Relaxed point defects in Zn2SnGeP4 (I-4)

Each is one defect in a periodic cell, named by the atoms that it adds and removes. Nearby atoms may have rearranged, and its site needn't be the most stable one. Unless it was free, the lattice is the bulk crystal's, which may come from another functional.

One P vacancy (Ge6P23Sn6Zn12, charge +1), relaxed in r2SCAN:
47
Lattice="2.774 -8.3221 -5.5179 2.774 8.3221 -5.5179 8.3221 -2.774 5.5179" pbc="T T T"
Zn 5.492 -2.767 -8.354
Ge 8.311 0.011 -8.258
P 6.997 -4.068 -6.955
P 9.631 -1.421 -6.958
P 7.015 1.456 -6.956
P 4.089 4.129 -6.951
P 4.098 -1.45 -6.948
Sn 5.53 -5.537 -5.525
Zn 2.791 -2.763 -5.489
Zn 8.323 -2.746 -5.496
Sn 5.54 0.041 -5.518
Zn 2.79 2.814 -5.492
P 4.127 -4.07 -4.059
P 9.666 -4.123 -4.147
P 12.53 -1.459 -4.083
P 6.96 -1.432 -4.057
P 9.674 1.502 -4.087
P 7.011 4.12 -4.065
P 4.113 7.03 -4.078
P 6.973 -6.965 -4.045
P 4.173 1.516 -3.995
Zn 8.595 -0.212 -2.945
Zn 2.769 -5.536 -2.76
Ge 11.128 -2.843 -2.825
Zn 2.763 0.048 -2.762
Zn 8.363 -5.512 -2.749
Ge 5.57 -2.778 -2.739
Ge 5.6 2.867 -2.696
P 4.258 -1.312 -1.46
P 9.812 -6.865 -1.427
P 6.868 -4.207 -1.43
P 9.874 -1.393 -1.407
P 1.285 1.334 -1.432
P 9.733 4.135 -1.402
Sn 8.033 2.577 -0.283
Sn 8.338 -8.31 -0.016
Zn 5.532 -5.522 0.003
Sn 8.342 -2.787 0.001
Sn 2.765 -2.75 0.006
Zn 11.049 5.528 -0.004
Zn 5.369 -0.213 0.243
P 9.677 1.328 1.356
P 9.769 -4.231 1.459
P 6.951 -1.322 1.473
Ge 8.323 -5.52 2.781
Zn 5.585 -2.768 2.792
Ge 8.35 0.038 2.766

One P vacancy (Ge6P23Sn6Zn12, charge -1), loosely relaxed in r2SCAN:
47
Lattice="2.774 -8.3221 -5.5179 2.774 8.3221 -5.5179 8.3221 -2.774 5.5179" pbc="T T T"
Zn 5.596 -2.797 -8.257
P 7.084 -4.17 -7.002
P 4.09 -1.432 -6.976
P 9.621 -1.421 -6.966
P 7.007 1.458 -6.955
P 4.087 4.173 -6.964
Sn 5.576 -5.512 -5.543
Zn 8.311 -2.802 -5.532
Zn 2.786 -2.743 -5.497
Sn 5.475 0.061 -5.53
P 4.137 -4.059 -4.07
P 9.698 -4.095 -4.141
P 6.94 -1.44 -4.126
P 12.523 -1.441 -4.085
P 4.076 1.538 -4.127
P 9.659 1.523 -4.098
P 6.947 4.116 -4.091
P 4.111 7.04 -4.078
P 6.984 -6.954 -4.036
Zn 8.523 -0.19 -2.988
Zn 2.764 -5.516 -2.761
Zn 8.378 -5.479 -2.754
Ge 11.097 -2.8 -2.808
Ge 5.568 -2.741 -2.75
Zn 2.779 0.079 -2.794
Ge 5.537 -8.3 -2.75
Ge 5.728 2.563 -2.695
Ge 11.058 2.826 -2.713
Zn 8.325 5.489 -2.734
P 4.296 -1.243 -1.464
P 9.817 -6.873 -1.428
P 6.869 -4.177 -1.437
P 9.825 -1.333 -1.439
P 1.294 1.317 -1.386
P 9.649 4.076 -1.348
Sn 8.001 2.387 -0.116
Sn 8.319 -8.301 -0.019
Zn 5.514 -5.478 -0.002
Sn 8.344 -2.754 0.003
Sn 2.802 -2.718 0.001
Zn 11.081 0.083 0.016
Zn 11.009 5.491 -0.009
Zn 5.476 -0.133 0.224
P 9.747 -4.224 1.463
P 6.958 -1.333 1.521
P 9.759 1.358 1.477
Ge 8.407 0.025 2.792

One P vacancy (Ge6P23Sn6Zn12, atomic moments summing to 0.6 μB), loosely relaxed in r2SCAN:
47
Lattice="2.774 -8.3221 -5.5179 2.774 8.3221 -5.5179 8.3221 -2.774 5.5179" pbc="T T T"
Zn 5.545 -2.771 -8.309
P 7.032 -4.1 -6.976
P 4.103 -1.437 -6.96
P 9.637 -1.411 -6.964
P 7.016 1.457 -6.957
P 4.094 4.148 -6.957
Sn 5.556 -5.519 -5.536
Zn 2.794 -2.75 -5.498
Zn 8.331 -2.771 -5.519
Sn 5.519 0.05 -5.519
Zn 2.791 2.827 -5.492
P 9.692 -4.113 -4.152
P 4.136 -4.063 -4.068
P 6.966 -1.436 -4.089
P 12.535 -1.448 -4.086
P 4.138 1.525 -4.057
P 9.672 1.515 -4.087
P 6.992 4.118 -4.075
P 4.121 7.041 -4.078
P 6.985 -6.953 -4.044
Zn 8.572 -0.202 -2.956
Zn 2.773 -5.525 -2.762
Zn 8.378 -5.493 -2.756
Ge 5.574 -2.758 -2.75
Ge 11.123 -2.826 -2.821
Zn 2.777 0.063 -2.783
Ge 5.545 -8.3 -2.748
Ge 5.666 2.734 -2.667
Zn 8.352 5.532 -2.734
P 4.269 -1.292 -1.464
P 9.821 -6.866 -1.432
P 6.873 -4.189 -1.438
P 9.863 -1.368 -1.423
P 1.298 1.332 -1.418
P 9.716 4.127 -1.384
Sn 8.052 2.503 -0.227
Sn 8.337 -8.3 -0.015
Zn 5.53 -5.502 0
Sn 8.348 -2.769 -0.002
Sn 2.783 -2.743 0.013
Zn 11.051 5.522 -0.006
Zn 5.397 -0.194 0.237
P 9.73 1.346 1.408
P 9.764 -4.224 1.456
P 6.961 -1.319 1.489
Ge 8.317 -5.505 2.792
Ge 8.386 0.039 2.772

Zn in place of one Ge atom (Ge5P24Sn6Zn13, charge -2), relaxed in r2SCAN:
48
Lattice="2.774 -8.3221 -5.5179 2.774 8.3221 -5.5179 8.3221 -2.774 5.5179" pbc="T T T"
Ge 8.32 0.003 -8.274
Zn 5.526 2.771 -8.252
Zn 5.579 -2.784 -8.233
P 7.022 -4.107 -6.958
P 4.079 -1.436 -6.98
P 9.627 -1.444 -6.96
P 7.014 1.427 -6.945
P 4.069 4.123 -6.931
Sn 5.573 -5.491 -5.54
Zn 2.783 -2.773 -5.522
Zn 8.27 -2.782 -5.521
Sn 5.491 0.025 -5.498
Sn 11.087 -0.002 -5.52
Zn 2.775 2.723 -5.504
P 6.97 -7.02 -4.097
P 4.095 -4.09 -4.06
P 9.674 -4.092 -4.113
P 12.527 -1.48 -4.084
P 6.964 -1.449 -4.083
P 4.112 1.474 -4.079
P 9.648 1.46 -4.082
P 6.994 4.085 -4.077
P 4.129 7.004 -4.08
Zn 8.326 -5.549 -2.793
Ge 5.538 -2.757 -2.766
Ge 11.082 -2.795 -2.767
Zn 2.789 0.018 -2.818
Zn 5.559 2.771 -2.752
Ge 11.086 2.76 -2.753
Zn 8.289 0.001 -2.726
P 6.862 -4.206 -1.471
P 9.784 -1.353 -1.465
P 4.238 -1.325 -1.45
P 9.795 -6.896 -1.448
P 1.326 1.344 -1.433
P 6.863 1.322 -1.439
P 9.788 4.189 -1.427
Zn 5.54 -5.498 0.006
Sn 2.831 -2.79 0.022
Sn 8.318 -2.775 -0.007
Zn 0.021 -0.012 -0.005
Zn 5.593 0.001 -0.007
Sn 8.312 2.704 -0.02
P 9.741 -4.255 1.438
P 6.908 -1.313 1.461
P 9.787 1.31 1.453
Zn 5.548 -2.8 2.726
Ge 8.354 -0.001 2.758

Zn in place of one Ge atom (Ge5P24Sn6Zn13), relaxed in r2SCAN:
48
Lattice="2.774 -8.3221 -5.5179 2.774 8.3221 -5.5179 8.3221 -2.774 5.5179" pbc="T T T"
Zn 5.593 -2.793 -8.255
Ge 8.321 0 -8.271
Zn 5.534 2.774 -8.258
P 4.077 -1.452 -6.976
P 9.628 -1.45 -6.952
P 7.042 -4.111 -6.921
P 7.016 1.438 -6.94
P 4.068 4.118 -6.932
Sn 5.567 -5.511 -5.532
Zn 2.782 -2.776 -5.527
Zn 8.29 -2.764 -5.513
Sn 5.494 0.026 -5.53
Zn 2.777 2.737 -5.52
P 6.976 -7.026 -4.077
P 4.087 -4.089 -4.06
P 9.662 -4.091 -4.095
P 12.537 -1.471 -4.08
P 6.958 -1.431 -4.074
P 4.091 1.449 -4.064
P 9.64 1.466 -4.076
P 6.988 4.091 -4.056
P 4.131 6.992 -4.068
Zn 8.327 -5.556 -2.786
Ge 5.539 -2.764 -2.78
Ge 11.095 -2.791 -2.79
Zn 2.771 0.005 -2.806
Zn 5.543 2.77 -2.81
Ge 11.089 2.767 -2.768
Zn 8.294 0.018 -2.748
P 6.854 -4.212 -1.465
P 9.792 -1.345 -1.454
P 9.796 -6.89 -1.443
P 4.245 -1.324 -1.449
P 1.321 1.334 -1.425
P 6.836 1.324 -1.412
P 9.798 4.198 -1.425
Sn 8.316 -8.323 -0.013
Zn 5.537 -5.495 -0.002
Sn 2.83 -2.789 -0.004
Sn 8.317 -2.776 -0.02
Zn 0.022 -0.013 -0.005
Zn 5.581 -0.008 0.001
Sn 8.319 2.727 -0.027
P 9.747 -4.253 1.438
P 6.908 -1.32 1.467
P 9.795 1.305 1.462
Zn 5.548 -2.792 2.725
Ge 8.35 -0.001 2.756

Zn in place of one Ge atom (Ge5P24Sn6Zn13, charge -1, atomic moments summing to 0.6 μB), relaxed in r2SCAN:
48
Lattice="2.774 -8.3221 -5.5179 2.774 8.3221 -5.5179 8.3221 -2.774 5.5179" pbc="T T T"
Ge 8.322 0.002 -8.271
Zn 5.531 2.772 -8.256
Zn 5.586 -2.786 -8.243
P 4.078 -1.442 -6.977
P 9.628 -1.448 -6.957
P 7.031 -4.109 -6.933
P 7.015 1.431 -6.943
P 4.069 4.119 -6.933
Sn 5.567 -5.504 -5.53
Zn 2.782 -2.776 -5.524
Zn 8.283 -2.77 -5.515
Sn 5.493 0.025 -5.513
Sn 11.088 -0.003 -5.526
Zn 2.774 2.731 -5.512
P 6.975 -7.025 -4.088
P 4.092 -4.088 -4.06
P 9.666 -4.093 -4.102
P 12.533 -1.476 -4.084
P 6.962 -1.438 -4.076
P 4.1 1.461 -4.071
P 9.646 1.464 -4.08
P 6.993 4.088 -4.071
P 4.131 6.999 -4.073
Zn 8.325 -5.555 -2.787
Ge 5.539 -2.759 -2.771
Ge 11.089 -2.792 -2.782
Zn 2.778 0.009 -2.811
Zn 5.547 2.777 -2.788
Ge 11.088 2.763 -2.76
Zn 8.293 0.013 -2.739
P 6.859 -4.208 -1.468
P 4.24 -1.326 -1.45
P 9.789 -1.35 -1.459
P 9.795 -6.894 -1.445
P 1.325 1.338 -1.43
P 6.845 1.327 -1.423
P 9.794 4.194 -1.428
Zn 5.539 -5.498 0
Sn 2.829 -2.79 0.008
Sn 8.318 -2.777 -0.012
Zn 0.023 -0.014 -0.005
Zn 5.586 -0.007 -0.003
Sn 8.317 2.719 -0.022
P 9.743 -4.257 1.437
P 6.909 -1.317 1.463
P 9.792 1.307 1.46
Zn 5.548 -2.797 2.724
Ge 8.351 -0.002 2.759

Ge in place of one Sn atom (Ge7P24Sn5Zn12, charge +2), relaxed in r2SCAN:
48
Lattice="2.774 -8.3221 -5.5179 2.774 8.3221 -5.5179 8.3221 -2.774 5.5179" pbc="T T T"
Ge 8.238 -0.14 -8.368
Zn 5.418 2.765 -8.359
Zn 5.69 -2.82 -8.31
P 4.762 -0.821 -7.189
P 6.311 0.8 -7.203
P 9.578 -1.435 -6.987
P 4.046 4.075 -6.986
P 7.053 -4.125 -6.899
Sn 5.563 -5.582 -5.518
Zn 8.341 -2.741 -5.481
Zn 2.792 2.78 -5.472
Ge 5.545 0.01 -5.127
P 12.472 -1.391 -4.26
P 4.105 6.934 -4.239
P 9.638 1.438 -4.059
P 6.929 -7.045 -4.026
P 4.174 -4.159 -4.001
P 9.704 -4.042 -4.031
P 6.966 -1.438 -4.041
P 4.134 1.445 -4.026
P 6.91 4.108 -4.04
Zn 8.32 -5.534 -2.792
Ge 11.15 -2.631 -2.814
Ge 5.544 -2.755 -2.718
Zn 2.783 -0.017 -2.714
Zn 8.311 0.003 -2.688
Ge 5.563 2.752 -2.689
Ge 11.069 2.764 -2.743
P 9.824 -6.842 -1.5
P 6.861 -4.218 -1.456
P 9.76 4.207 -1.461
P 4.263 -1.337 -1.413
P 9.822 -1.324 -1.408
P 1.314 1.337 -1.445
P 6.856 1.333 -1.367
Sn 8.254 -8.242 -0.121
Sn 2.783 -2.834 -0.094
Sn 8.346 -2.777 -0.003
Sn 8.339 2.794 0.034
Zn 5.544 -0.011 0.065
Zn 10.894 -5.853 0.285
Zn 5.741 -5.269 0.262
P 9.751 -4.238 1.478
P 6.916 -1.317 1.452
P 9.786 1.338 1.486
Zn 5.536 -2.753 2.755
Ge 8.356 -0.004 2.754
Zn 8.3 -2.774 5.46

Ge in place of one Sn atom (Ge7P24Sn5Zn12, charge -2), relaxed in r2SCAN:
48
Lattice="2.774 -8.3221 -5.5179 2.774 8.3221 -5.5179 8.3221 -2.774 5.5179" pbc="T T T"
Zn 5.539 0.007 -11.002
Zn 5.561 -2.725 -8.287
Zn 5.666 2.685 -8.182
P 7.026 -4.084 -6.966
P 4.123 -1.401 -6.96
P 9.643 -1.413 -7.002
P 4.119 4.124 -6.975
P 6.885 1.212 -6.812
Zn 8.227 2.67 -5.591
Sn 5.563 -5.528 -5.522
Zn 2.793 -2.78 -5.55
Zn 8.322 -2.71 -5.538
Zn 2.797 2.786 -5.548
Ge 4.768 -0.679 -4.755
P 6.995 -7.013 -4.11
P 4.121 -4.103 -4.069
P 9.656 -4.041 -4.097
P 6.946 -1.428 -4.131
P 12.531 -1.443 -4.062
P 4.131 1.513 -4.099
P 9.665 1.474 -4.092
P 7.012 4.083 -4.104
P 4.148 7.04 -4.074
Zn 8.325 -5.544 -2.788
Ge 5.61 -2.8 -2.77
Zn 8.312 -0.015 -2.797
Zn 2.769 0.055 -2.762
Ge 5.547 2.805 -2.787
Ge 5.511 -8.224 -2.704
Ge 11.131 -2.782 -2.742
P 9.788 -6.891 -1.462
P 4.262 -1.348 -1.48
P 6.859 1.359 -1.464
P 6.848 -4.269 -1.42
P 9.792 -1.346 -1.449
P 1.284 1.358 -1.422
P 9.802 4.214 -1.438
Sn 8.321 -8.327 -0.009
Sn 8.324 -2.801 -0.019
Sn 2.799 -2.741 0.006
Zn 5.548 0.003 -0.031
Sn 8.312 2.791 0.001
P 9.756 -4.238 1.436
P 6.91 -1.302 1.411
P 9.777 1.326 1.421
Zn 5.56 -2.766 2.733
Ge 8.335 0.014 2.747
Ge 8.332 -5.552 2.755

Ge in place of one Sn atom (Ge7P24Sn5Zn12, charge -1, atomic moments summing to 0.4 μB), relaxed in r2SCAN:
48
Lattice="2.774 -8.3221 -5.5179 2.774 8.3221 -5.5179 8.3221 -2.774 5.5179" pbc="T T T"
Zn 5.512 -2.755 -8.189
Ge 8.283 -0.005 -8.239
Zn 5.541 2.735 -8.225
P 7.023 -4.155 -6.972
P 9.635 -1.428 -6.957
P 6.925 1.323 -6.857
P 4.06 4.109 -6.939
P 4.125 -1.358 -6.843
Sn 5.558 -5.562 -5.495
Zn 2.797 -2.769 -5.477
Zn 8.322 -2.782 -5.546
Ge 5.536 -0.016 -5.481
Zn 8.271 2.754 -5.528
Sn 5.509 5.569 -5.495
Zn 2.79 8.31 -5.511
P 6.963 -1.427 -4.205
P 4.116 1.373 -4.169
P 6.978 -7.033 -4.056
P 9.653 -4.084 -4.059
P 12.534 -1.474 -4.083
P 9.648 1.468 -4.087
P 6.951 4.077 -4.078
P 4.116 -4.113 -4.04
P 4.072 6.996 -4.021
Ge 5.567 -2.731 -2.794
Zn 2.768 -0.009 -2.77
Zn 8.296 -0.027 -2.797
Ge 5.517 2.716 -2.797
Zn 8.313 5.543 -2.755
Zn 8.305 -5.549 -2.735
Ge 11.114 -2.781 -2.727
Ge 11.073 2.763 -2.742
P 6.816 -4.205 -1.453
P 9.81 -6.87 -1.431
P 4.214 -1.358 -1.443
P 9.757 -1.356 -1.449
P 1.33 1.321 -1.434
P 6.856 1.316 -1.449
P 9.777 4.197 -1.423
Sn 8.331 -8.313 0.003
Sn 8.301 -2.788 0.003
Zn 5.531 -0.015 -0.01
Zn 11.078 -0.033 0.005
Sn 8.312 2.75 0.023
P 6.878 -1.31 1.44
P 9.73 -4.254 1.453
P 9.773 1.31 1.464
Ge 8.328 -0.007 2.774

Ge in place of one Sn atom (Ge7P24Sn5Zn12, charge +1, atomic moments summing to 0.5 μB), loosely relaxed in r2SCAN:
48
Lattice="2.774 -8.3221 -5.5179 2.774 8.3221 -5.5179 8.3221 -2.774 5.5179" pbc="T T T"
Zn 5.829 -3.017 -8.454
Zn 5.542 2.754 -8.234
P 9.682 -1.414 -6.941
P 7.028 1.39 -6.915
P 4.077 4.111 -6.943
P 7.079 -4.093 -6.842
P 3.803 -0.832 -6.345
Ge 5.855 -0.055 -5.563
Sn 5.558 -5.568 -5.5
Zn 8.44 -2.738 -5.458
Zn 2.769 -2.803 -5.439
P 3.885 0.815 -4.75
P 7.005 -7.023 -4.065
P 4.121 -4.116 -4.055
P 6.995 -1.445 -4.129
P 12.559 -1.45 -4.086
P 9.644 1.475 -4.095
P 6.98 4.102 -4.071
P 4.128 7.043 -4.061
P 9.723 -4.08 -4.005
Ge 5.545 -2.758 -2.789
Zn 2.768 -0.108 -2.832
Zn 8.226 0.085 -2.82
Ge 5.591 -8.325 -2.733
Zn 8.327 -5.538 -2.747
Ge 11.058 -2.633 -2.73
Ge 11.042 2.744 -2.728
Ge 5.564 2.813 -2.721
P 9.852 -6.854 -1.452
P 6.834 -4.196 -1.468
P 4.262 -1.323 -1.458
P 9.624 -1.263 -1.518
P 1.377 1.313 -1.488
P 6.855 1.363 -1.417
P 9.794 4.209 -1.416
Zn 11.051 -0.06 -0.113
Sn 8.365 -8.274 0.006
Zn 5.545 -5.516 0.004
Sn 2.788 -2.756 -0.014
Sn 8.294 -2.779 -0.008
Zn 0.031 0.016 -0.016
Zn 5.57 0.002 0.005
Sn 8.354 2.785 0.031
P 6.9 -1.304 1.448
P 9.799 1.255 1.439
P 9.66 -4.311 1.452
Zn 5.576 -2.761 2.781
Ge 8.349 -0.021 2.773

Ge in place of one Sn atom (Ge17P64Sn15Zn32), relaxed in r2SCAN:
128
Lattice="0 -11.0961 -11.0358 -11.0961 0 -11.0358 11.0961 0 -11.0358" pbc="T T T"
Ge -2.747 -11.087 -30.32
Zn 0.003 -8.346 -30.315
P 1.389 -9.746 -28.944
Zn -2.755 -8.349 -27.591
Zn 2.749 -8.344 -27.598
Sn -0.001 -5.548 -27.585
P -1.354 -9.709 -26.239
P 4.114 -9.625 -26.156
P 1.44 -7.018 -26.154
Ge 0.014 -8.355 -24.864
Ge -5.548 -8.326 -24.831
Zn -2.774 -5.552 -24.83
P -4.231 -9.764 -23.527
P 1.313 -9.762 -23.518
P 6.858 -9.755 -23.512
P -1.302 -6.918 -23.538
P 4.241 -6.895 -23.515
P 1.305 -4.207 -23.515
Sn -8.326 -8.325 -22.063
Sn -2.772 -8.328 -22.076
Sn 2.775 -8.326 -22.072
Sn 8.324 -8.324 -22.065
Zn -0.004 -5.557 -22.085
Sn -2.77 -2.776 -22.063
Sn 2.772 -2.778 -22.065
P -6.908 -9.8 -20.613
P -1.336 -9.795 -20.637
P 4.209 -9.798 -20.633
P 9.765 -9.793 -20.63
P -4.208 -6.853 -20.637
P 1.338 -6.854 -20.636
P 6.885 -6.851 -20.634
P -1.33 -4.24 -20.623
P 4.211 -4.25 -20.633
P 1.331 -1.309 -20.63
Zn -5.551 -8.323 -19.313
Zn 0.002 -8.325 -19.312
Zn 5.546 -8.323 -19.315
Ge -2.772 -5.55 -19.315
Ge 2.772 -5.549 -19.313
Zn -5.545 -2.776 -19.313
Zn -0.002 -2.756 -19.28
Ge 2.746 -0.015 -19.284
P -4.081 -9.666 -17.998
P 1.468 -9.669 -17.996
P 7.011 -9.663 -17.993
P -7.027 -6.991 -17.994
P -1.465 -6.983 -17.996
P 4.078 -6.984 -17.997
P 9.628 -6.982 -17.989
P -4.069 -4.111 -17.994
P 1.468 -4.121 -17.99
P 7.019 -4.12 -17.996
P 4.084 -1.44 -17.993
P -1.389 -1.357 -17.91
Zn -2.774 -8.324 -16.561
Zn 2.773 -8.326 -16.559
Sn 5.548 -5.551 -16.556
Sn -5.548 -5.55 -16.551
Zn -2.749 -2.757 -16.562
Zn 2.754 -2.753 -16.556
Sn -5.55 -0.003 -16.552
Ge -0.001 -0.004 -16.555
Sn 0.001 -5.553 -16.548
P 1.355 -1.391 -15.204
P -1.436 -9.625 -15.116
P 4.111 -9.627 -15.115
P -4.11 -7.023 -15.117
P 1.439 -7.023 -15.113
P 6.992 -7.033 -15.118
P -6.986 -4.076 -15.116
P -1.442 -4.082 -15.117
P 4.104 -4.067 -15.118
P 9.658 -4.076 -15.113
P -4.113 -1.476 -15.121
P 6.986 -1.473 -15.116
Ge -5.548 -8.325 -13.797
Ge 0.002 -8.327 -13.795
Zn -2.775 -5.552 -13.793
Zn -8.321 -5.548 -13.793
Zn 2.775 -5.546 -13.793
Ge -5.548 -2.775 -13.797
Ge 5.548 -2.774 -13.796
Ge -0.015 -2.746 -13.827
Zn -8.322 -0.004 -13.794
Zn -2.753 -0.001 -13.828
Zn 2.752 -0.003 -13.828
P 1.309 -9.757 -12.476
P -1.305 -6.895 -12.478
P 4.241 -6.896 -12.474
P -4.242 -4.208 -12.479
P 1.303 -4.183 -12.502
P 6.856 -4.206 -12.475
P -6.857 -1.347 -12.475
P -1.314 -1.34 -12.48
P 4.232 -1.339 -12.49
P 9.788 -1.344 -12.476
Zn -5.549 -5.551 -11.043
Zn 0.004 -5.543 -11.048
Zn 5.548 -5.55 -11.042
Sn -2.776 -2.776 -11.036
Sn 2.771 -2.772 -11.04
Zn -5.552 0.001 -11.037
Zn -0.001 -0.002 -11.046
Zn 5.552 -0.006 -11.037
P 1.329 -6.86 -9.587
P -1.339 -4.246 -9.6
P 4.207 -4.247 -9.602
P -4.21 -1.303 -9.596
P 1.335 -1.303 -9.6
P 6.908 -1.3 -9.577
Ge -2.772 -5.553 -8.278
Ge 2.772 -5.551 -8.279
Zn -5.546 -2.778 -8.278
Zn -0.002 -2.775 -8.278
Ge -2.773 0 -8.279
Ge 2.773 -0.004 -8.279
P 1.466 -4.119 -6.961
P -1.468 -1.433 -6.961
P 4.081 -1.436 -6.962
Zn -2.773 -2.775 -5.524
Zn 2.772 -2.776 -5.526
Sn -5.547 -0.002 -5.517
Sn 0 -0.002 -5.516
P 1.436 -1.475 -4.081
Ge -0.001 -2.773 -2.76
Zn -2.773 0 -2.759
Zn 0 -0.002 -0.004

One Ge vacancy (Ge5P24Sn6Zn12, charge -4), relaxed in r2SCAN:
47
Lattice="2.774 -8.3221 -5.5179 2.774 8.3221 -5.5179 8.3221 -2.774 5.5179" pbc="T T T"
Zn 5.639 -2.819 -8.177
Zn 5.518 2.762 -8.232
P 4.095 -1.451 -6.989
P 9.611 -1.447 -6.972
P 7.001 1.427 -6.91
P 4.075 4.128 -6.905
Sn 5.607 -5.415 -5.593
Zn 8.191 -2.827 -5.59
Zn 2.786 -2.763 -5.515
Sn 11.063 0.004 -5.526
Sn 5.426 0.057 -5.44
Zn 2.831 2.664 -5.442
Zn 8.255 2.88 -5.436
P 9.678 -4.1 -4.159
P 6.961 -7.004 -4.125
P 6.962 -1.451 -4.092
P 12.507 -1.484 -4.084
P 9.646 1.463 -4.064
P 4.148 7.004 -4.085
P 4.084 -4.096 -4.043
P 4.237 1.573 -3.963
P 6.862 4 -3.963
Zn 2.817 0.08 -2.88
Ge 5.54 -8.29 -2.757
Zn 8.326 -5.544 -2.817
Ge 11.072 -2.83 -2.768
Ge 5.531 -2.742 -2.762
Zn 8.28 5.468 -2.847
Zn 8.249 0.019 -2.664
Ge 11.092 2.762 -2.731
P 6.788 1.431 -1.556
P 4.34 4.087 -1.564
P 6.851 -4.216 -1.464
P 9.804 -1.352 -1.471
P 4.236 -1.292 -1.466
P 9.793 -6.892 -1.449
P 1.329 1.353 -1.427
P 9.773 4.181 -1.412
Zn 5.655 0.052 -0.073
Sn 8.284 2.613 -0.061
Sn 8.31 -2.759 -0.019
Zn 0.028 -0.017 -0.004
Sn 2.905 -2.813 0.053
P 9.728 -4.238 1.437
P 6.892 -1.311 1.465
P 9.813 1.31 1.467
Ge 8.366 0.001 2.748

One Ge vacancy (Ge5P24Sn6Zn12, charge -2), loosely relaxed in r2SCAN:
47
Lattice="2.774 -8.3221 -5.5179 2.774 8.3221 -5.5179 8.3221 -2.774 5.5179" pbc="T T T"
Zn 5.649 -2.709 -8.384
Ge 8.271 -0.047 -8.341
Zn 5.434 2.897 -8.238
P 6.972 1.48 -7.056
P 7.029 -4.224 -7.021
P 4.128 -1.377 -6.994
P 9.641 -1.422 -7.033
P 4.25 4.351 -6.814
Zn 8.343 -2.784 -5.613
Zn 2.937 2.873 -5.552
Zn 2.799 8.219 -5.556
Sn 5.525 -5.546 -5.5
Zn 2.803 -2.711 -5.527
Sn 5.562 0.097 -5.514
Sn 6.403 5.081 -5.059
P 4.367 6.817 -4.255
P 7.011 -1.449 -4.167
P 9.582 1.57 -4.179
P 6.971 -7.013 -4.078
P 9.67 -4.056 -4.112
P 4.124 -4.035 -4.075
P 12.552 -1.432 -4.128
P 4.13 1.489 -3.94
Zn 8.338 -5.541 -2.797
Ge 5.559 -2.678 -2.781
Ge 11.115 -2.72 -2.798
Zn 8.306 0.07 -2.842
P 5.537 2.815 -2.788
Zn 2.783 -0.068 -2.674
Ge 11.092 2.755 -2.713
P 9.695 4.316 -1.594
P 6.912 -4.113 -1.499
P 9.847 -1.25 -1.464
P 6.758 1.407 -1.515
P 9.808 -6.85 -1.443
P 4.253 -1.418 -1.357
P 1.294 1.358 -1.445
Zn 5.531 -5.481 -0.197
Zn 5.538 0.033 -0.054
Sn 8.318 2.841 -0.106
Sn 8.269 -8.286 -0.037
Sn 8.378 -2.698 -0.011
P 9.747 -4.21 1.438
P 6.965 -1.191 1.393
P 9.784 1.38 1.365
Zn 5.441 -2.679 2.493
Ge 8.378 0.079 2.73

One Ge vacancy (Ge5P24Sn6Zn12), loosely relaxed in r2SCAN:
47
Lattice="2.774 -8.3221 -5.5179 2.774 8.3221 -5.5179 8.3221 -2.774 5.5179" pbc="T T T"
Zn 5.63 -2.728 -8.347
P 7.057 -4.231 -7.042
P 4.132 -1.385 -6.991
P 9.608 -1.409 -6.992
P 7.01 1.473 -7.001
P 4.154 4.204 -6.918
Zn 8.322 -2.816 -5.591
Zn 2.812 -2.734 -5.562
Sn 5.529 -5.542 -5.539
Sn 5.556 0.078 -5.504
Zn 2.861 2.835 -5.519
P 7.013 -1.454 -4.159
P 4.253 6.935 -4.2
P 6.968 -6.999 -4.097
P 9.681 -4.057 -4.115
P 4.126 -4.042 -4.107
P 12.56 -1.451 -4.122
P 9.637 1.55 -4.067
P 4.171 1.545 -3.972
Ge 5.52 -8.321 -2.825
Zn 2.744 -5.476 -2.778
Zn 8.334 -5.528 -2.817
Ge 5.54 -2.681 -2.814
Ge 11.12 -2.736 -2.792
Zn 2.767 0.033 -2.759
Zn 8.292 0.031 -2.782
P 5.598 2.798 -2.765
P 9.785 -6.847 -1.457
P 6.903 -4.102 -1.527
P 4.203 -1.335 -1.489
P 9.841 -1.281 -1.453
P 1.273 1.367 -1.469
P 6.746 1.354 -1.482
P 9.791 4.202 -1.483
Zn 5.746 -5.597 -0.222
Zn 5.471 0.001 -0.056
Sn 8.287 2.775 -0.063
Sn 8.312 -8.288 -0.007
Sn 8.366 -2.724 -0.032
Zn 0.042 -0.036 -0.013
Sn 3.185 -3.033 0.149
P 9.783 -4.203 1.394
P 6.929 -1.218 1.362
P 9.765 1.361 1.398
Ge 8.341 0.069 2.734
Ge 8.392 -5.517 2.751
Zn 5.776 -2.511 2.895

One Ge vacancy (Ge5P24Sn6Zn12, charge +2), relaxed in r2SCAN:
47
Lattice="2.774 -8.3221 -5.5179 2.774 8.3221 -5.5179 8.3221 -2.774 5.5179" pbc="T T T"
Zn 5.555 -2.764 -8.292
P 7.064 -4.204 -7.065
P 4.105 -1.395 -6.961
P 9.626 -1.428 -6.991
P 7.015 1.462 -6.987
P 4.098 4.108 -6.966
Sn 5.558 -5.549 -5.551
Zn 8.331 -2.823 -5.587
Zn 2.809 -2.752 -5.544
Sn 5.567 0.037 -5.502
Zn 2.804 2.783 -5.488
P 6.999 -6.974 -4.09
P 4.143 -4.062 -4.12
P 9.679 -4.054 -4.106
P 7.019 -1.476 -4.144
P 12.571 -1.465 -4.09
P 9.675 1.476 -4.066
P 4.148 7.011 -4.079
P 4.175 1.506 -3.967
Ge 5.575 -8.287 -2.795
Zn 2.797 -5.503 -2.804
Zn 8.362 -5.518 -2.783
Ge 5.575 -2.754 -2.825
Ge 11.118 -2.749 -2.779
Zn 8.283 0.018 -2.782
P 5.557 2.84 -2.841
Zn 2.751 0.012 -2.735
P 6.762 1.434 -1.555
P 9.805 -6.857 -1.45
P 6.918 -4.121 -1.481
P 4.313 -1.333 -1.453
P 9.828 -1.29 -1.458
P 1.293 1.358 -1.459
P 9.804 4.204 -1.477
Zn 5.856 -5.732 -0.266
Sn 2.758 -2.7 -0.084
Sn 8.284 2.799 -0.056
Sn 8.355 -8.32 -0.012
Sn 8.391 -2.731 -0.018
Zn 5.537 0.091 -0.047
P 6.956 -1.201 1.338
P 9.795 -4.226 1.419
P 9.76 1.356 1.393
Ge 8.356 -5.509 2.726
Ge 8.354 0.068 2.738
Zn 5.843 -2.455 2.928
Zn 8.326 -2.774 5.488
